Relaxed structures: Li4CuNI2

In Li4CuNI2, every Cu atom was replaced by Ag or Au. Each began in the structure of Li4CuNI2, and the atoms and the lattice relaxed within its symmetry.

Li4CuNI2 (Immm), relaxed in PBEsol+U (our DFT code):
{"group": "Immm", "cell": {"a": 3.822, "b": 6.633, "c": 12.278}, "sites": [["Cu", "2a", 0, 0, 0], ["I", "4j", 0, 0.5, 0.1733], ["Li", "8l", 0, 0.2985, 0.3848], ["N", "2b", 0, 0.5, 0.5]]}

Li4CuNI2 (Immm), relaxed in MS0 (VASP):
{"group": "Immm", "cell": {"a": 3.797, "b": 6.679, "c": 12.373}, "sites": [["Cu", "2a", 0, 0, 0], ["I", "4j", 0, 0.5, 0.1738], ["Li", "8l", 0, 0.2999, 0.3854], ["N", "2b", 0, 0.5, 0.5]]}

Li4CuNI2 (Immm), relaxed in rev-vdW-DF2 (CP2K):
{"group": "Immm", "cell": {"a": 3.826, "b": 6.787, "c": 12.48}, "sites": [["Cu", "2a", 0, 0, 0], ["I", "4j", 0, 0.5, 0.1737], ["Li", "8l", 0, 0.2969, 0.3837], ["N", "2b", 0, 0.5, 0.5]]}

Li4AgNI2 (Immm), relaxed in PBEsol (VASP):
{"group": "Immm", "cell": {"a": 4.108, "b": 6.534, "c": 12.228}, "sites": [["Ag", "2a", 0, 0, 0], ["I", "4j", 0, 0.5, 0.1726], ["Li", "8l", 0, 0.2947, 0.3832], ["N", "2b", 0, 0.5, 0.5]]}

Li4AgNI2 (Immm), relaxed in r2SCAN (our DFT code):
{"group": "Immm", "cell": {"a": 4.184, "b": 6.591, "c": 12.345}, "sites": [["Ag", "2a", 0, 0, 0], ["I", "4j", 0, 0.5, 0.1725], ["Li", "8l", 0, 0.297, 0.3844], ["N", "2b", 0, 0.5, 0.5]]}

Li4AgNI2 (Immm), relaxed in rev-vdW-DF2 (CP2K):
{"group": "Immm", "cell": {"a": 4.207, "b": 6.613, "c": 12.368}, "sites": [["Ag", "2a", 0, 0, 0], ["I", "4j", 0, 0.5, 0.1723], ["Li", "8l", 0, 0.2938, 0.3831], ["N", "2b", 0, 0.5, 0.5]]}

Li4AuNI2 (Immm), unstable to distortion according to a learned potential, relaxed in PBEsol (VASP):
{"group": "Immm", "cell": {"a": 4.037, "b": 6.642, "c": 12.281}, "sites": [["Au", "2a", 0, 0, 0], ["I", "4j", 0, 0.5, 0.1741], ["Li", "8l", 0, 0.2955, 0.3821], ["N", "2b", 0, 0.5, 0.5]]}

Li4AuNI2 (Immm), unstable to distortion according to a learned potential, relaxed in r2SCAN (our DFT code):
{"group": "Immm", "cell": {"a": 4.089, "b": 6.722, "c": 12.4}, "sites": [["Au", "2a", 0, 0, 0], ["I", "4j", 0, 0.5, 0.1742], ["Li", "8l", 0, 0.298, 0.3832], ["N", "2b", 0, 0.5, 0.5]]}

Li4AuNI2 (Immm), unstable to distortion according to a learned potential, relaxed in PBEsol+U (our DFT code):
{"group": "Immm", "cell": {"a": 4.037, "b": 6.641, "c": 12.285}, "sites": [["Au", "2a", 0, 0, 0], ["I", "4j", 0, 0.5, 0.1742], ["Li", "8l", 0, 0.2959, 0.3823], ["N", "2b", 0, 0.5, 0.5]]}

Li4AuNI2 (Immm), unstable to distortion according to a learned potential, relaxed in MS0 (VASP):
{"group": "Immm", "cell": {"a": 4.07, "b": 6.642, "c": 12.366}, "sites": [["Au", "2a", 0, 0, 0], ["I", "4j", 0, 0.5, 0.1749], ["Li", "8l", 0, 0.2974, 0.3842], ["N", "2b", 0, 0.5, 0.5]]}

Li4AuNI2 (Immm), unstable to distortion according to a learned potential, relaxed in rev-vdW-DF2 (CP2K):
{"group": "Immm", "cell": {"a": 4.103, "b": 6.735, "c": 12.409}, "sites": [["Au", "2a", 0, 0, 0], ["I", "4j", 0, 0.5, 0.1738], ["Li", "8l", 0, 0.2949, 0.382], ["N", "2b", 0, 0.5, 0.5]]}
